Relaxed structures from a DFT study of NBN adsorbed on Mo(321)

They can include metastable forms and reference structures, such as a clean host or a free molecule. Learned potentials proposed many of the starting structures, and made any amorphous part.

A slab (BMo66N2), relaxed in rev-vdW-DF2 with the first 30 atoms held:
69
Lattice="9.9571 0 0 -1.9914 11.1768 0 0 0 22.5" pbc="T T F"
Mo 0 0 6
Mo 7.966 1.863 6
Mo 5.974 3.726 6
Mo 3.983 5.588 6
Mo 1.991 7.451 6
Mo 0 9.314 6
Mo 2.987 0.532 6.841
Mo 0.996 2.395 6.841
Mo 8.961 4.258 6.841
Mo 6.97 6.121 6.841
Mo 4.978 7.983 6.841
Mo 2.987 9.846 6.841
Mo 5.974 1.065 7.683
Mo 3.983 2.927 7.683
Mo 1.991 4.79 7.683
Mo 0 6.653 7.683
Mo 7.966 8.516 7.683
Mo 5.974 10.379 7.683
Mo 8.961 1.597 8.525
Mo 6.97 3.46 8.525
Mo 4.978 5.322 8.525
Mo 2.987 7.185 8.525
Mo 0.996 9.048 8.525
Mo -0.996 10.911 8.525
Mo 3.983 0.266 9.366
Mo 1.991 2.129 9.366
Mo 0 3.992 9.366
Mo 7.966 5.854 9.366
Mo 5.974 7.717 9.366
Mo 3.983 9.58 9.366
Mo 6.977 0.788 10.189
Mo 4.997 2.661 10.226
Mo 3.012 4.524 10.211
Mo 1.014 6.383 10.212
Mo -0.972 8.248 10.21
Mo 6.98 10.108 10.215
Mo 0.049 1.307 11.072
Mo 8.004 3.158 11.079
Mo 6.017 5.027 11.068
Mo 4.024 6.894 11.073
Mo 2.035 8.761 11.075
Mo 0.036 10.63 11.076
Mo 3.036 1.842 11.888
Mo 1.032 3.69 11.917
Mo -0.956 5.581 11.899
Mo 7.005 7.417 11.897
Mo 4.996 9.296 11.924
Mo 3.011 11.174 11.871
Mo 7.98 0.528 12.728
Mo 5.986 2.356 12.76
Mo 3.997 4.247 12.78
Mo 2.02 6.101 12.754
Mo 0.031 7.973 12.773
Mo 7.993 9.755 12.761
Mo 6.949 4.797 13.485
Mo 4.954 6.662 13.481
Mo 2.974 8.55 13.473
Mo 0.978 10.415 13.485
Mo 0.929 1.047 13.551
Mo 8.937 3.019 13.56
Mo 3.95 1.556 14.218
Mo 1.994 3.449 14.217
Mo 0.001 5.327 14.22
Mo 7.938 7.15 14.24
Mo 6.007 9.013 14.287
Mo 3.947 10.883 14.352
N 9.083 1.233 14.593
B 8.293 0.176 15.04
N 5.434 10.491 15.698

A slab (BMo66N2), relaxed in rev-vdW-DF2 with the first 30 atoms held:
69
Lattice="9.9571 0 0 -1.9914 11.1768 0 0 0 22.5" pbc="T T F"
Mo 0 0 6
Mo 7.966 1.863 6
Mo 5.974 3.726 6
Mo 3.983 5.588 6
Mo 1.991 7.451 6
Mo 0 9.314 6
Mo 2.987 0.532 6.841
Mo 0.996 2.395 6.841
Mo 8.961 4.258 6.841
Mo 6.97 6.121 6.841
Mo 4.978 7.983 6.841
Mo 2.987 9.846 6.841
Mo 5.974 1.065 7.683
Mo 3.983 2.927 7.683
Mo 1.991 4.79 7.683
Mo 0 6.653 7.683
Mo 7.966 8.516 7.683
Mo 5.974 10.379 7.683
Mo 8.961 1.597 8.525
Mo 6.97 3.46 8.525
Mo 4.978 5.322 8.525
Mo 2.987 7.185 8.525
Mo 0.996 9.048 8.525
Mo -0.996 10.911 8.525
Mo 3.983 0.266 9.366
Mo 1.991 2.129 9.366
Mo 0 3.992 9.366
Mo 7.966 5.854 9.366
Mo 5.974 7.717 9.366
Mo 3.983 9.58 9.366
Mo 6.985 0.792 10.191
Mo 4.996 2.662 10.229
Mo 3.013 4.516 10.224
Mo 1.019 6.377 10.221
Mo -0.969 8.239 10.207
Mo 6.982 10.11 10.206
Mo 0.053 10.62 11.05
Mo 0.037 1.31 11.07
Mo 7.998 3.167 11.06
Mo 6.014 5.032 11.068
Mo 4.029 6.89 11.08
Mo 2.039 8.76 11.078
Mo 3.021 1.846 11.911
Mo 1.023 3.693 11.924
Mo -0.964 5.563 11.904
Mo 7.006 7.422 11.903
Mo 5.008 9.291 11.909
Mo 3.02 11.175 11.892
Mo 7.969 0.522 12.736
Mo 8.048 9.808 12.731
Mo 6.001 2.395 12.76
Mo 3.979 4.267 12.811
Mo 2.026 6.102 12.768
Mo 0.047 7.965 12.768
Mo 0.99 0.996 13.509
Mo 6.944 4.816 13.484
Mo 4.971 6.67 13.501
Mo 3.01 8.546 13.496
Mo 0.982 10.383 13.495
Mo 8.951 2.976 13.598
Mo 3.975 1.564 14.232
Mo 1.924 3.428 14.238
Mo -0.036 5.354 14.213
Mo 7.925 7.191 14.24
Mo 6.046 9.09 14.219
Mo 3.849 10.963 14.295
B 8.897 0.778 14.855
N 5.821 11.052 14.924
N -0.162 1.82 15.109

A slab (BMo66N2), relaxed in rev-vdW-DF2 with the first 30 atoms held:
69
Lattice="9.9571 0 0 -1.9914 11.1768 0 0 0 22.5" pbc="T T F"
Mo 0 0 6
Mo 7.966 1.863 6
Mo 5.974 3.726 6
Mo 3.983 5.588 6
Mo 1.991 7.451 6
Mo 0 9.314 6
Mo 2.987 0.532 6.841
Mo 0.996 2.395 6.841
Mo 8.961 4.258 6.841
Mo 6.97 6.121 6.841
Mo 4.978 7.983 6.841
Mo 2.987 9.846 6.841
Mo 5.974 1.065 7.683
Mo 3.983 2.927 7.683
Mo 1.991 4.79 7.683
Mo 0 6.653 7.683
Mo 7.966 8.516 7.683
Mo 5.974 10.379 7.683
Mo 8.961 1.597 8.525
Mo 6.97 3.46 8.525
Mo 4.978 5.322 8.525
Mo 2.987 7.185 8.525
Mo 0.996 9.048 8.525
Mo -0.996 10.911 8.525
Mo 3.983 0.266 9.366
Mo 1.991 2.129 9.366
Mo 0 3.992 9.366
Mo 7.966 5.854 9.366
Mo 5.974 7.717 9.366
Mo 3.983 9.58 9.366
Mo 6.995 0.801 10.207
Mo 4.992 2.648 10.207
Mo 2.999 4.509 10.192
Mo 1.01 6.388 10.214
Mo -0.973 8.244 10.215
Mo 7.001 10.111 10.229
Mo 6.007 5.024 11.043
Mo 0.059 1.302 11.085
Mo 8.008 3.161 11.072
Mo 4.028 6.902 11.053
Mo 2.029 8.758 11.076
Mo 0.047 10.595 11.111
Mo 3.007 1.831 11.943
Mo 1.027 3.713 11.937
Mo -0.992 5.573 11.874
Mo 6.995 7.439 11.899
Mo 5.044 9.322 11.865
Mo 3.02 11.145 11.927
Mo 4.042 4.22 12.73
Mo 2.076 6.045 12.708
Mo 7.993 0.527 12.775
Mo 5.99 2.368 12.764
Mo 0.006 7.947 12.832
Mo 8.001 9.858 12.785
Mo 1.008 1.08 13.514
Mo 8.942 2.936 13.489
Mo 6.879 4.782 13.482
Mo 4.967 6.669 13.451
Mo 3.006 8.527 13.503
Mo 0.997 10.387 13.636
Mo 3.958 1.606 14.244
Mo 7.83 7.132 14.245
Mo 5.919 9.045 14.205
Mo 4.013 10.9 14.227
Mo 2.019 3.668 14.274
Mo -0.284 5.337 14.258
B 1.361 7.089 14.648
N 1.224 8.518 14.623
N 1.633 5.7 14.91

A slab (BMo66N2), relaxed in rev-vdW-DF2 with the first 30 atoms held:
69
Lattice="9.9571 0 0 -1.9914 11.1768 0 0 0 22.5" pbc="T T F"
Mo 0 0 6
Mo 7.966 1.863 6
Mo 5.974 3.726 6
Mo 3.983 5.588 6
Mo 1.991 7.451 6
Mo 0 9.314 6
Mo 2.987 0.532 6.841
Mo 0.996 2.395 6.841
Mo 8.961 4.258 6.841
Mo 6.97 6.121 6.841
Mo 4.978 7.983 6.841
Mo 2.987 9.846 6.841
Mo 5.974 1.065 7.683
Mo 3.983 2.927 7.683
Mo 1.991 4.79 7.683
Mo 0 6.653 7.683
Mo 7.966 8.516 7.683
Mo 5.974 10.379 7.683
Mo 8.961 1.597 8.525
Mo 6.97 3.46 8.525
Mo 4.978 5.322 8.525
Mo 2.987 7.185 8.525
Mo 0.996 9.048 8.525
Mo -0.996 10.911 8.525
Mo 3.983 0.266 9.366
Mo 1.991 2.129 9.366
Mo 0 3.992 9.366
Mo 7.966 5.854 9.366
Mo 5.974 7.717 9.366
Mo 3.983 9.58 9.366
Mo 6.984 0.793 10.191
Mo 4.996 2.662 10.229
Mo 3.013 4.516 10.224
Mo 1.019 6.377 10.221
Mo -0.969 8.239 10.207
Mo 6.982 10.11 10.206
Mo 0.054 10.62 11.05
Mo 0.037 1.31 11.07
Mo 7.997 3.167 11.06
Mo 6.014 5.032 11.068
Mo 4.029 6.89 11.08
Mo 2.039 8.76 11.078
Mo 3.022 1.847 11.911
Mo 1.022 3.692 11.924
Mo -0.964 5.563 11.903
Mo 7.006 7.422 11.903
Mo 5.008 9.291 11.909
Mo 3.021 11.175 11.892
Mo 7.969 0.522 12.736
Mo 8.049 9.807 12.733
Mo 6.001 2.395 12.76
Mo 3.978 4.267 12.812
Mo 2.026 6.101 12.768
Mo 0.047 7.965 12.768
Mo 0.992 0.994 13.506
Mo 6.943 4.816 13.484
Mo 4.97 6.67 13.501
Mo 3.012 8.546 13.496
Mo 0.984 10.382 13.495
Mo 8.95 2.977 13.597
Mo 3.974 1.564 14.232
Mo 1.919 3.425 14.24
Mo -0.036 5.355 14.214
Mo 7.925 7.189 14.24
Mo 6.048 9.091 14.219
Mo 3.852 10.964 14.296
B 8.908 0.774 14.848
N 5.826 11.054 14.923
N -0.158 1.823 15.104
